Relaxed structures from a DFT study of an O vacancy holding one H in amorphous In-Ga-Sn oxide (In:Ga:Sn = 4:1:1)

They can include metastable forms and reference structures, such as a clean host or a free molecule. Learned potentials proposed many of the starting structures, and made any amorphous part.

A periodic cell (Ga10HIn40O94Sn10, charge -1), relaxed in r2SCAN:
155
Lattice="12.6708 0 0 0 12.6708 0 0 0 12.6708" pbc="T T T"
O 10.568 10.474 0.027
O 7.992 6.046 0.119
In 1.786 10.489 0.09
O 2.909 1.553 0.19
In 12.609 4.175 0.22
In 9.956 7.096 0.238
O 7.757 1.293 0.278
In 0.643 7.524 0.277
Ga 3.463 3.324 0.357
O 5.259 6.323 0.433
In 9.524 2.468 0.536
O 7.568 10.719 0.645
Sn 6.466 4.593 0.767
O 4.999 12.507 0.755
Ga 1.221 1.28 1
In 5.373 10.408 0.997
O 5.091 3.091 1.183
O 1.975 3.922 1.226
O 1.183 12.135 1.207
O 2.653 7.086 1.33
O 10.248 0.791 1.498
O 11.129 3.507 1.497
O 8.171 3.719 1.518
O 0.14 5.87 1.576
O 6.555 8.263 1.558
O 0.498 9.264 1.568
O 3.34 10.04 1.556
In 8.389 12.444 1.628
O 9.935 8.088 2.027
In 11.165 10.101 2.053
In 5.239 1.179 2.317
Sn 2.08 5.512 2.506
In 5.248 6.951 2.646
In 7.871 9.51 2.629
O 0.657 1.555 2.746
O 6.577 5.342 2.686
In 2.209 8.743 2.842
O 9.333 10.968 2.85
O 6.117 10.692 2.926
O 7.14 0.709 2.982
Ga 8.169 4.598 3.142
In 11.569 4.799 3.062
O 3.984 5.157 3.088
In 11.155 1.08 3.302
In 1.429 12.158 3.329
O 3.681 0 3.368
O 11.967 11.783 3.484
O 9.649 5.528 3.622
O 4.218 8.513 3.699
O 0.898 4.577 3.867
O 1.967 6.967 3.999
O 11.177 9.254 4.027
In 4.403 10.686 4.01
O 11.898 6.61 4.127
Sn 10.127 7.552 4.089
O 5.549 2.305 4.195
O 8.179 8.214 4.21
O 2.083 10.352 4.283
O 3.04 2.711 4.435
O 11.544 2.934 4.365
Ga 4.496 3.868 4.376
Ga 7.482 1.708 4.465
O 8.189 3.427 4.521
O 9.442 1.063 4.595
In 1.027 2.639 4.639
H 5.634 6.582 4.778
O 1.518 0.57 5.213
In 10.881 10.903 5.183
In 3.782 0.948 5.298
Sn 0.695 6.138 5.397
In 9.991 3.621 5.612
In 4.599 7.742 5.67
O 4.54 11.717 5.834
O 5.991 9.321 5.976
O 9.834 7.479 6.103
O 11.46 0.094 6.197
O 7.466 1.191 6.262
In 7.886 8.407 6.264
In 1.437 9.873 6.28
O 1.771 4.729 6.431
O 11.761 4.996 6.364
O 9.188 11.236 6.487
Sn 9.446 0.591 6.568
O 0.948 7.689 6.625
O 12.099 10.007 6.604
O 3.347 9.185 6.724
Ga 0.484 0.374 6.786
In 3.966 4.563 6.808
O 8.887 4.794 6.91
O 4.344 1.587 7.247
O 10.251 2.329 7.23
O 1.01 2.088 7.329
Sn 4.923 10.409 7.333
O 3.897 6.631 7.358
O 6.88 6.981 7.44
In 10.396 6.101 7.562
O 1.42 11.705 7.606
In 6.23 0.85 7.884
In 0.336 4.047 7.882
Ga 7.545 5.35 7.934
O 8.704 9.056 8.063
O 6.589 11.461 8.093
In 2.221 7.551 8.303
In 11.828 9.269 8.471
O 8.953 0.348 8.585
In 2.822 1.899 8.648
O 5.94 4.816 8.591
Sn 8.682 11.002 8.571
O 3.465 3.963 8.77
O 5.257 9.011 8.822
O 1.291 9.344 8.88
O 3.91 11.313 8.861
O 1.039 5.877 8.987
In 5.307 6.924 8.972
O 11.114 7.421 8.968
O 11.258 4.362 9.087
In 10.298 2.373 9.27
O 8.747 5.936 9.349
O 6.881 2.092 9.389
O 10.565 10.606 9.377
Sn 1.992 11.211 9.55
O 1.187 3.223 9.845
In 8.241 8.038 9.784
O 1.857 0.563 9.923
O 11.634 0.971 10.034
In 5.375 3.463 10.078
O 3.442 6.727 10.121
Sn 2.35 4.924 10.248
O 4.181 1.785 10.334
O 7.755 10.176 10.259
In 5.557 10.425 10.29
In 11.879 6.076 10.376
Ga 0.546 1.653 10.605
O 6.565 7.115 10.622
In 7.699 0.919 10.94
O 5.922 12.359 10.88
O 9.278 2.737 11.033
O 0.541 11.11 11.014
In 8.634 4.795 11.106
In 11.221 11.729 11.052
O 9.176 12.151 11.264
O 3.252 11.276 11.356
O 3.775 4.295 11.509
O 6.738 3.989 11.556
O 0.933 5.512 11.617
Sn 4.172 0.35 11.688
O 11.636 7.675 11.793
O 2.021 8.607 11.795
O 10.584 5.21 11.904
O 8.611 8.415 11.891
O 5.304 9.085 11.986
Ga 8.777 10.386 11.953
In 3.767 7.566 12.12
O 0.213 2.106 12.359
Ga 6.802 7.576 12.462

A periodic cell (Ga10HIn40O94Sn10, charge -1), relaxed in HSE06:
155
Lattice="12.6708 0 0 0 12.6708 0 0 0 12.6708" pbc="T T T"
O 10.569 10.473 0.011
O 7.954 6.064 0.128
In 1.782 10.48 0.088
O 7.783 1.315 0.227
O 2.935 1.543 0.213
In 9.945 7.103 0.21
In 0.052 4.145 0.262
In 0.635 7.529 0.296
Ga 3.487 3.313 0.367
In 9.519 2.521 0.503
O 5.247 6.338 0.456
O 7.539 10.745 0.628
Sn 6.465 4.611 0.775
O 5.009 12.526 0.768
Ga 1.247 1.232 0.984
In 5.357 10.425 0.996
O 5.105 3.102 1.202
O 1.19 12.104 1.226
O 2.019 3.932 1.256
O 2.656 7.093 1.337
O 11.133 3.591 1.421
O 10.221 0.871 1.513
O 8.162 3.731 1.512
O 0.18 5.869 1.584
O 6.544 8.288 1.572
O 0.493 9.263 1.579
O 3.335 10.042 1.556
In 8.387 12.48 1.576
O 10.001 8.065 2.004
In 11.135 10.069 2.041
In 5.247 1.177 2.344
Sn 2.094 5.533 2.521
In 7.827 9.568 2.646
O 0.651 1.534 2.713
O 6.577 5.349 2.692
In 5.256 6.96 2.66
In 2.214 8.748 2.837
O 9.317 10.983 2.757
O 6.079 10.715 2.926
O 7.164 0.735 2.967
In 11.561 4.82 3.041
Ga 8.172 4.6 3.138
O 3.98 5.17 3.121
In 11.125 1.059 3.312
In 1.408 12.144 3.343
O 3.675 0.006 3.39
O 11.954 11.794 3.518
O 9.646 5.557 3.557
O 4.211 8.512 3.713
O 0.893 4.584 3.861
O 1.935 6.98 3.985
O 11.112 9.278 4.028
In 4.381 10.684 4.02
O 11.876 6.604 4.147
Sn 10.112 7.556 4.062
O 5.559 2.312 4.197
O 8.184 8.25 4.185
O 11.536 2.935 4.327
O 2.07 10.35 4.287
Ga 4.498 3.863 4.388
Ga 7.505 1.71 4.468
In 1.028 2.625 4.534
O 3.042 2.708 4.481
O 8.236 3.423 4.51
O 9.462 1.059 4.639
H 5.611 6.572 4.771
O 1.492 0.592 5.206
In 10.931 10.894 5.235
In 3.758 0.932 5.32
Sn 0.688 6.14 5.39
In 10.015 3.583 5.638
In 4.614 7.742 5.685
O 4.511 11.694 5.843
O 5.994 9.319 5.972
O 9.793 7.445 6.068
In 7.868 8.374 6.242
O 11.465 0.068 6.27
O 7.477 1.178 6.258
In 1.464 9.862 6.295
O 1.772 4.769 6.439
O 11.767 4.983 6.368
O 9.208 11.22 6.485
Sn 9.448 0.569 6.599
O 0.984 7.677 6.612
O 12.13 9.955 6.616
O 3.366 9.18 6.725
Ga 0.5 0.39 6.805
In 3.938 4.585 6.807
O 8.917 4.767 6.936
O 4.338 1.529 7.265
O 10.228 2.305 7.265
O 6.821 6.935 7.348
Sn 4.932 10.394 7.336
O 1.023 2.083 7.38
O 3.897 6.64 7.374
In 10.404 6.113 7.535
O 1.425 11.693 7.601
In 6.242 0.836 7.867
In 0.367 4.057 7.878
Ga 7.547 5.359 7.905
O 8.653 9.025 8.055
O 6.576 11.453 8.074
In 2.21 7.528 8.306
In 11.862 9.264 8.498
Sn 8.671 10.966 8.543
O 8.914 0.293 8.583
O 5.978 4.825 8.643
In 2.837 1.908 8.663
O 3.483 3.963 8.772
O 5.323 8.997 8.81
O 11.19 7.392 8.923
O 1.311 9.333 8.889
O 3.908 11.239 8.887
O 1.065 5.864 9.002
In 5.31 6.911 8.975
O 11.3 4.363 9.084
In 10.343 2.436 9.294
O 8.725 5.988 9.32
O 6.849 2.053 9.395
O 10.556 10.579 9.356
Sn 1.993 11.212 9.549
In 8.202 8.059 9.801
O 1.85 0.558 9.894
O 1.212 3.222 9.851
O 11.621 0.993 10.066
In 5.379 3.448 10.084
O 3.449 6.72 10.14
Sn 2.361 4.917 10.255
O 7.764 10.186 10.25
In 5.565 10.409 10.285
O 4.176 1.781 10.362
In 11.869 6.066 10.387
Ga 0.556 1.651 10.592
O 6.545 7.133 10.635
In 7.709 0.892 10.91
O 5.917 12.333 10.893
O 9.259 2.788 11.002
O 0.532 11.108 10.992
In 11.211 11.712 11.022
In 8.571 4.844 11.074
O 9.186 12.15 11.276
O 3.218 11.312 11.372
O 3.766 4.278 11.514
O 6.712 4.018 11.563
O 0.919 5.48 11.609
Sn 4.189 0.343 11.701
O 10.482 5.286 11.834
O 11.656 7.663 11.796
O 2.017 8.6 11.822
O 8.595 8.425 11.892
O 5.281 9.102 11.991
Ga 8.771 10.393 11.962
In 3.763 7.571 12.128
O 0.267 2.095 12.356
Ga 6.787 7.585 12.484

A periodic cell (Ga10HIn40O94Sn10, charge +1), relaxed in r2SCAN:
155
Lattice="12.6708 0 0 0 12.6708 0 0 0 12.6708" pbc="T T T"
O 10.578 10.537 0.02
In 1.725 10.474 0.075
O 2.965 1.561 0.214
In 12.487 4.176 0.196
O 7.906 6.048 0.151
In 0.511 7.541 0.179
O 7.618 1.288 0.369
Ga 3.412 3.335 0.393
O 5.214 6.316 0.42
In 9.865 7.006 0.382
In 9.445 2.515 0.55
O 4.884 12.378 0.629
O 7.545 10.78 0.673
Sn 6.45 4.651 0.763
Ga 1.26 1.298 1.012
In 5.335 10.339 0.961
O 1.938 3.973 1.247
O 1.27 12.151 1.233
O 2.606 7.137 1.277
O 10.208 0.848 1.524
O 0.004 5.911 1.543
O 6.468 8.328 1.529
O 0.46 9.288 1.515
O 3.337 9.901 1.507
O 4.925 3.17 1.603
O 11.151 3.358 1.593
O 8.041 3.697 1.569
In 8.404 12.486 1.694
O 9.887 8.308 1.972
In 11.168 10.175 2.039
In 5.3 0.874 2.201
Sn 1.926 5.629 2.434
In 5.133 7.007 2.489
In 7.872 9.569 2.554
O 0.777 1.604 2.781
O 6.402 5.282 2.809
In 2.152 8.8 2.84
O 6.061 10.792 2.88
O 9.335 11.018 2.895
O 9.57 5.817 2.978
O 7.125 0.824 3.073
Ga 8.157 4.702 3.115
In 11.465 4.76 3.061
O 3.829 5.412 3.191
In 11.244 1.204 3.263
O 3.776 0.078 3.433
Ga 4.633 3.797 3.443
In 1.477 12.208 3.361
O 12.017 11.851 3.485
O 0.858 4.639 3.819
O 1.683 7.076 3.881
O 4.278 8.339 3.853
Sn 10.071 7.625 3.979
O 11.25 9.248 4.003
O 8.106 8.243 4.101
In 4.516 10.611 4.172
O 11.656 6.425 4.306
O 2.208 10.405 4.297
O 5.941 2.805 4.401
O 8.568 3.525 4.435
Ga 7.795 1.794 4.456
O 3.339 2.888 4.49
O 11.63 2.971 4.475
O 9.547 0.989 4.588
In 1.199 2.783 4.642
O 1.595 0.711 5.24
In 10.961 10.908 5.17
H 5.854 3.171 5.304
In 3.759 0.967 5.375
Sn 0.624 6.123 5.404
In 10.146 3.71 5.829
In 4.639 7.734 5.823
O 5.963 9.458 5.838
O 4.585 11.8 5.9
O 9.711 7.511 5.998
O 11.538 0.066 6.248
In 7.82 8.459 6.151
O 7.595 1.329 6.26
O 1.72 4.544 6.3
In 1.504 9.856 6.316
O 6.485 6.823 6.545
O 9.242 11.208 6.476
Sn 9.547 0.577 6.593
O 11.703 5.059 6.585
O 1.11 7.65 6.552
O 12.164 9.982 6.596
In 3.888 4.474 6.713
O 3.424 9.237 6.737
Ga 0.547 0.411 6.826
O 8.724 4.852 6.952
Ga 6.906 5.072 7.011
O 4.41 1.676 7.253
O 10.318 2.309 7.313
Sn 4.977 10.442 7.346
O 3.868 6.564 7.387
O 1.075 2.061 7.478
In 10.17 6.282 7.588
O 1.508 11.736 7.614
In 6.327 0.881 7.847
In 0.299 3.993 7.977
O 8.548 8.947 8.046
O 6.645 11.483 8.054
In 2.168 7.458 8.351
In 11.905 9.304 8.503
Sn 8.683 10.943 8.515
O 9.011 0.296 8.575
In 2.885 1.935 8.724
O 11.534 7.332 8.733
O 5.475 8.947 8.716
O 3.613 4.011 8.807
O 6.309 5.021 8.764
O 1.365 9.338 8.813
O 1.154 5.722 8.929
O 3.974 11.223 8.919
In 5.328 6.884 9.019
O 11.33 4.14 9.31
O 6.918 2.095 9.385
In 10.266 2.265 9.372
O 10.509 10.5 9.402
Sn 2.021 11.172 9.56
O 9.3 6.214 9.662
O 1.341 3.148 9.907
In 8.351 8.09 9.929
O 11.708 0.916 10.042
In 5.438 3.52 9.993
O 2.006 0.523 10.064
O 3.461 6.728 10.151
Sn 2.362 4.9 10.313
O 7.806 10.195 10.276
In 5.611 10.375 10.261
O 4.258 1.841 10.359
In 11.612 6.008 10.377
Ga 0.605 1.615 10.64
O 6.659 7.076 10.612
O 5.875 12.334 10.828
In 7.609 0.915 11.013
In 8.543 4.823 11.018
O 0.507 11.066 10.955
In 11.195 11.732 11.027
O 9.17 2.725 11.075
O 9.16 12.223 11.315
O 3.225 11.173 11.359
Sn 4.073 0.305 11.567
O 6.688 3.933 11.608
O 3.805 4.311 11.589
O 0.822 5.513 11.572
O 1.906 8.604 11.722
O 11.438 7.611 11.777
O 5.288 9.034 11.92
O 8.552 8.464 12.036
Ga 8.782 10.44 12.001
O 10.483 5.078 12.092
In 3.67 7.617 12.104
O 0.238 2.106 12.38
Ga 6.776 7.623 12.435

A periodic cell (Ga10HIn40O94Sn10, charge +1), relaxed in HSE06:
155
Lattice="12.6708 0 0 0 12.6708 0 0 0 12.6708" pbc="T T T"
In 1.687 10.46 0.027
O 10.554 10.546 0.02
O 7.742 1.374 0.247
O 2.984 1.552 0.238
In 12.586 4.162 0.236
O 7.897 6.091 0.167
In 0.494 7.525 0.192
In 9.865 7.031 0.316
Ga 3.438 3.329 0.396
O 5.229 6.392 0.433
In 9.482 2.632 0.49
O 7.479 10.807 0.679
O 4.872 12.318 0.732
Sn 6.449 4.676 0.771
Ga 1.281 1.243 0.99
In 5.283 10.263 0.951
O 1.27 12.102 1.231
O 1.956 3.96 1.261
O 2.569 7.102 1.258
O 3.303 9.768 1.403
O 10.253 0.965 1.487
O 4.949 3.376 1.506
O 11.151 3.484 1.542
O 0.427 9.283 1.5
In 8.493 12.552 1.494
O 8.071 3.752 1.553
O 0.055 5.907 1.554
O 6.444 8.404 1.562
O 10.019 8.189 1.976
In 11.122 10.123 2.034
Sn 1.969 5.609 2.448
In 5.165 6.987 2.521
In 5.377 0.252 2.575
In 7.786 9.694 2.614
O 0.739 1.549 2.737
O 9.307 11.063 2.74
O 6.465 5.352 2.791
In 2.101 8.773 2.793
O 7.236 0.799 3.003
O 5.871 10.82 2.965
Ga 8.152 4.678 3.143
In 11.494 4.818 3.065
O 3.853 5.372 3.206
O 9.586 5.754 3.23
In 11.204 1.181 3.27
Ga 4.584 3.699 3.366
In 1.402 12.155 3.365
O 11.971 11.865 3.536
O 3.632 12.55 3.57
O 0.879 4.637 3.831
O 1.753 7.06 3.876
O 4.324 8.293 3.885
Sn 10.1 7.628 3.993
O 11.165 9.314 4.022
O 8.182 8.365 4.096
O 3.291 2.73 4.324
O 5.908 2.747 4.34
O 11.764 6.524 4.266
O 2.082 10.331 4.265
Ga 7.807 1.749 4.448
O 11.615 2.976 4.414
In 4.365 10.467 4.377
In 1.183 2.73 4.495
O 8.514 3.485 4.469
O 9.568 0.986 4.636
O 1.522 0.711 5.237
H 5.784 3.093 5.238
In 11.003 10.913 5.259
In 3.658 0.926 5.436
Sn 0.679 6.137 5.391
In 10.141 3.697 5.792
In 4.705 7.719 5.854
O 6.031 9.443 5.888
O 4.752 11.878 5.928
O 9.721 7.468 5.999
In 7.867 8.444 6.143
O 7.573 1.27 6.243
O 1.771 4.626 6.321
In 1.497 9.816 6.343
O 11.521 0.039 6.361
O 6.545 6.777 6.395
O 3.524 9.431 6.428
O 11.721 5.053 6.518
O 9.242 11.212 6.492
Sn 9.529 0.573 6.628
O 1.209 7.643 6.553
O 12.167 9.916 6.646
In 3.921 4.553 6.751
Ga 0.541 0.435 6.858
O 8.766 4.834 6.984
Ga 6.981 5.133 7.071
O 4.349 1.653 7.271
O 10.271 2.319 7.3
Sn 5.035 10.461 7.356
O 1.076 2.083 7.488
O 3.895 6.68 7.465
In 10.236 6.26 7.584
O 1.518 11.728 7.581
In 6.267 0.871 7.787
In 0.341 4.025 7.922
O 8.527 8.961 8.044
O 6.647 11.499 8.117
In 2.13 7.424 8.415
Sn 8.687 10.939 8.516
O 9.002 0.276 8.596
In 11.94 9.306 8.576
O 11.588 7.325 8.734
O 5.446 8.948 8.721
In 2.878 1.965 8.759
O 3.619 4.023 8.839
O 6.269 5.052 8.758
O 1.43 9.352 8.773
O 3.981 11.192 8.915
O 1.167 5.703 8.953
In 5.28 6.899 9.128
O 11.351 4.208 9.22
O 6.844 2.065 9.345
In 10.307 2.361 9.347
O 10.505 10.488 9.404
Sn 2.033 11.219 9.537
O 9.284 6.256 9.62
O 1.324 3.163 9.912
In 8.342 8.109 9.921
O 1.919 0.541 9.969
In 5.424 3.502 10.011
O 11.647 0.96 10.094
O 3.428 6.731 10.211
Sn 2.354 4.886 10.339
O 7.806 10.194 10.27
In 5.627 10.4 10.252
O 4.238 1.813 10.409
In 11.609 6 10.384
Ga 0.579 1.628 10.626
O 6.68 7.09 10.624
In 7.654 0.93 10.927
O 0.479 11.044 10.883
O 5.903 12.321 10.922
O 9.163 2.809 10.989
In 8.505 4.895 10.992
In 11.168 11.732 11.014
O 9.142 12.202 11.34
O 3.178 11.268 11.361
O 6.673 4.028 11.582
O 3.786 4.303 11.584
O 0.801 5.492 11.569
Sn 4.146 0.315 11.676
O 11.459 7.617 11.748
O 1.865 8.592 11.715
O 5.274 9.035 11.883
O 10.428 5.124 12.039
O 8.535 8.483 12.038
Ga 8.746 10.431 12.017
In 3.64 7.658 12.152
O 0.278 2.097 12.381
Ga 6.76 7.634 12.46

A periodic cell (Ga10HIn40O94Sn10, charge +1), relaxed in r2SCAN:
155
Lattice="12.6708 0 0 0 12.6708 0 0 0 12.6708" pbc="T T T"
O 7.931 5.964 0.007
O 10.551 10.434 0.001
In 1.717 10.487 0.112
In 0.46 7.526 0.167
O 7.804 1.517 0.254
O 3.027 1.57 0.266
In 12.643 4.213 0.301
O 5.311 6.341 0.333
In 9.856 6.845 0.266
In 9.589 2.813 0.394
Ga 3.477 3.355 0.374
O 7.478 10.79 0.674
O 4.94 12.345 0.733
Sn 6.504 4.625 0.79
Ga 1.322 1.299 1.049
In 5.286 10.272 0.956
O 10.365 1.04 1.339
O 2.046 3.988 1.306
O 1.215 12.154 1.256
In 8.643 12.555 1.31
O 4.962 3.382 1.521
O 2.958 7.111 1.465
O 0.442 9.239 1.529
O 8.183 3.79 1.645
O 0.243 5.972 1.599
O 6.444 8.39 1.561
O 3.291 9.949 1.584
O 11.25 3.456 1.727
O 10.102 7.84 2.046
In 11.104 9.986 2.004
In 5.062 7 2.442
In 5.46 0.393 2.545
Sn 2.109 5.596 2.545
O 6.553 5.505 2.712
In 7.735 9.745 2.676
O 9.363 11.015 2.667
O 0.839 1.647 2.807
In 2.12 8.753 2.849
O 7.456 0.537 2.947
O 5.904 10.856 2.956
In 11.618 4.866 3.136
In 11.258 1.358 3.164
Ga 8.14 4.764 3.177
Ga 4.566 3.508 3.43
O 3.985 5.266 3.366
In 1.401 12.2 3.396
O 11.938 11.989 3.546
O 3.623 12.562 3.495
O 0.949 4.641 3.885
O 9.648 5.382 3.922
O 4.331 8.342 3.892
O 5.564 2.026 4.023
O 1.9 7.044 4
O 11.134 9.327 4.02
Sn 10.117 7.601 4.106
O 8.177 8.326 4.121
O 11.879 6.656 4.176
In 4.323 10.528 4.238
O 2.07 10.325 4.328
Ga 7.59 1.574 4.406
O 11.675 3.022 4.498
O 7.771 3.51 4.562
O 9.519 1.495 4.671
In 1.155 2.764 4.777
O 3.289 2.978 4.75
H 7.012 3.779 5.114
In 10.978 10.989 5.201
O 1.593 0.672 5.254
In 3.811 0.96 5.336
Sn 0.682 6.166 5.437
In 10.034 3.702 5.665
In 4.652 7.691 5.836
O 5.974 9.401 5.897
O 4.592 11.765 5.931
O 9.729 7.486 6.088
O 7.471 1.147 6.217
In 7.824 8.407 6.196
O 11.476 0.135 6.311
O 1.76 4.634 6.363
O 11.714 5.09 6.448
In 1.466 9.859 6.361
O 9.209 11.313 6.439
Sn 9.491 0.673 6.611
In 3.913 4.357 6.639
O 1.06 7.699 6.612
O 12.117 10.008 6.628
O 3.409 9.202 6.746
Ga 0.527 0.41 6.81
O 6.492 6.824 6.8
O 8.678 4.803 6.909
Ga 6.833 4.978 7.07
O 4.334 1.674 7.258
O 1.021 2.134 7.331
O 10.207 2.412 7.301
O 3.878 6.488 7.352
Sn 4.957 10.404 7.377
In 10.205 6.149 7.62
O 1.483 11.732 7.605
In 6.214 0.832 7.842
In 0.296 4.067 7.9
O 8.556 9.019 8.041
O 6.605 11.456 8.13
In 2.218 7.488 8.342
In 11.879 9.284 8.522
Sn 8.681 10.99 8.494
O 8.945 0.338 8.614
In 2.773 1.903 8.682
O 3.566 3.967 8.757
O 11.471 7.334 8.773
O 5.441 8.951 8.771
O 6.416 4.941 8.928
O 1.121 5.789 8.922
O 1.355 9.351 8.856
O 3.948 11.22 8.947
In 5.378 6.876 8.957
O 11.264 4.302 9.116
O 6.789 2.083 9.347
In 10.239 2.442 9.343
O 10.509 10.563 9.392
Sn 1.986 11.207 9.582
O 9.291 6.234 9.667
O 1.229 3.192 9.839
O 1.766 0.544 9.917
In 8.417 8.136 9.918
In 5.272 3.425 10.01
O 3.493 6.722 10.1
O 11.546 1.047 10.194
O 4.112 1.735 10.343
Sn 2.322 4.915 10.253
O 7.841 10.207 10.295
In 5.641 10.42 10.267
In 11.613 5.958 10.397
In 7.984 4.947 10.611
O 6.726 7.047 10.565
Ga 0.518 1.677 10.66
In 7.668 1.013 10.947
O 9.031 2.984 10.901
O 5.931 12.363 10.905
O 0.471 11.045 10.997
In 11.161 11.749 11.061
O 3.171 11.279 11.398
O 3.736 4.294 11.515
O 9.137 12.234 11.497
O 6.501 3.865 11.639
O 0.88 5.557 11.581
Sn 4.164 0.317 11.7
O 11.406 7.584 11.74
O 1.948 8.558 11.849
O 5.286 9.013 11.887
Ga 8.737 10.375 12.033
In 3.708 7.531 12.084
O 8.54 8.423 12.069
O 10.707 4.928 12.188
O 0.344 2.172 12.42
Ga 6.779 7.611 12.445

A periodic cell (Ga10HIn40O94Sn10, charge +1), relaxed in HSE06:
155
Lattice="12.6708 0 0 0 12.6708 0 0 0 12.6708" pbc="T T T"
In 1.688 10.473 0.075
O 7.819 1.498 0.232
In 9.852 6.827 0.246
In 0.45 7.501 0.17
O 3.028 1.554 0.283
In 12.636 4.201 0.309
O 5.317 6.367 0.324
In 9.561 2.807 0.404
Ga 3.472 3.339 0.394
O 7.454 10.804 0.676
Sn 6.495 4.656 0.78
O 4.922 12.34 0.773
Ga 1.318 1.263 1.031
In 5.268 10.269 0.967
O 2.045 3.981 1.322
O 1.207 12.124 1.256
In 8.613 12.558 1.335
O 10.311 1.067 1.395
O 4.969 3.408 1.514
O 2.965 7.096 1.46
O 0.415 9.22 1.505
O 3.267 9.886 1.493
O 8.165 3.809 1.626
O 0.253 5.957 1.603
O 6.433 8.406 1.557
O 11.233 3.486 1.718
O 10.149 7.768 2.044
In 11.047 9.886 1.953
In 5.06 7.003 2.444
Sn 2.116 5.594 2.541
In 5.439 0.314 2.616
O 9.345 10.97 2.605
O 6.584 5.554 2.673
In 7.688 9.756 2.703
O 0.821 1.622 2.778
In 2.108 8.761 2.813
O 7.439 0.508 2.992
O 5.84 10.81 2.996
In 11.625 4.871 3.141
In 11.232 1.358 3.189
Ga 8.132 4.757 3.175
O 3.989 5.253 3.343
Ga 4.534 3.482 3.409
In 1.372 12.19 3.4
O 3.596 12.51 3.546
O 11.924 12.053 3.628
O 0.957 4.653 3.9
O 9.652 5.338 3.93
O 4.369 8.318 3.91
O 5.535 2.002 4.015
O 1.879 7.056 3.957
O 11.1 9.343 3.998
Sn 10.132 7.598 4.111
O 8.211 8.335 4.118
O 11.875 6.64 4.211
O 2.012 10.316 4.281
In 4.281 10.505 4.349
Ga 7.563 1.589 4.427
O 11.693 3.016 4.486
O 7.664 3.534 4.551
O 9.499 1.574 4.711
In 1.159 2.73 4.665
O 3.251 2.936 4.681
H 6.861 3.791 5.028
In 10.997 10.985 5.223
O 1.579 0.683 5.256
In 3.796 0.972 5.349
Sn 0.719 6.17 5.429
In 10.062 3.688 5.678
In 4.709 7.732 5.859
O 6.05 9.416 5.935
O 4.746 11.858 5.935
O 9.744 7.467 6.086
O 7.479 1.147 6.233
In 7.861 8.398 6.197
O 11.467 0.126 6.37
O 1.819 4.703 6.392
In 1.473 9.847 6.35
O 9.221 11.323 6.436
O 11.752 5.083 6.455
O 3.498 9.413 6.456
Sn 9.49 0.679 6.632
O 1.156 7.692 6.6
O 12.126 9.948 6.607
In 3.939 4.435 6.684
Ga 0.526 0.436 6.818
O 6.516 6.824 6.775
O 8.704 4.802 6.903
Ga 6.877 5.012 7.103
O 4.319 1.676 7.272
O 10.191 2.415 7.326
O 1.038 2.14 7.365
O 3.891 6.612 7.407
Sn 5.004 10.455 7.365
In 10.243 6.143 7.617
O 1.452 11.718 7.59
In 6.194 0.837 7.816
In 0.334 4.07 7.89
O 8.557 9.021 8.047
O 6.62 11.476 8.167
In 2.175 7.443 8.403
In 11.901 9.282 8.517
Sn 8.69 10.986 8.49
O 8.965 0.314 8.616
In 2.789 1.925 8.703
O 3.588 3.988 8.792
O 11.506 7.329 8.771
O 5.38 8.967 8.753
O 1.398 9.35 8.811
O 6.422 4.951 8.94
O 3.946 11.223 8.923
O 1.127 5.759 8.963
In 5.361 6.895 8.998
O 11.299 4.302 9.11
O 6.766 2.04 9.361
In 10.268 2.462 9.36
O 10.522 10.548 9.366
O 9.29 6.239 9.649
Sn 1.994 11.227 9.553
O 1.753 0.55 9.881
O 1.251 3.19 9.855
In 8.434 8.14 9.923
In 5.283 3.406 10.031
O 3.483 6.71 10.146
O 11.542 1.054 10.217
Sn 2.332 4.897 10.295
O 7.847 10.2 10.287
In 5.648 10.416 10.253
O 4.115 1.722 10.375
In 11.623 5.946 10.4
In 7.998 4.952 10.612
O 6.731 7.086 10.551
Ga 0.523 1.675 10.653
In 7.667 0.978 10.939
O 9.038 2.997 10.895
O 0.464 11.035 10.944
O 5.923 12.331 10.949
In 11.151 11.73 11.029
O 3.137 11.308 11.382
O 3.736 4.264 11.536
O 9.14 12.221 11.476
O 6.506 3.897 11.634
O 0.876 5.533 11.595
Sn 4.17 0.303 11.728
O 11.407 7.563 11.741
O 1.916 8.536 11.841
O 5.276 9.031 11.881
Ga 8.718 10.384 12.039
In 3.698 7.57 12.108
O 8.538 8.427 12.071
O 10.718 4.933 12.172
O 0.356 2.165 12.416
Ga 6.775 7.628 12.441
O 7.932 5.972 12.648
O 10.542 10.421 12.642
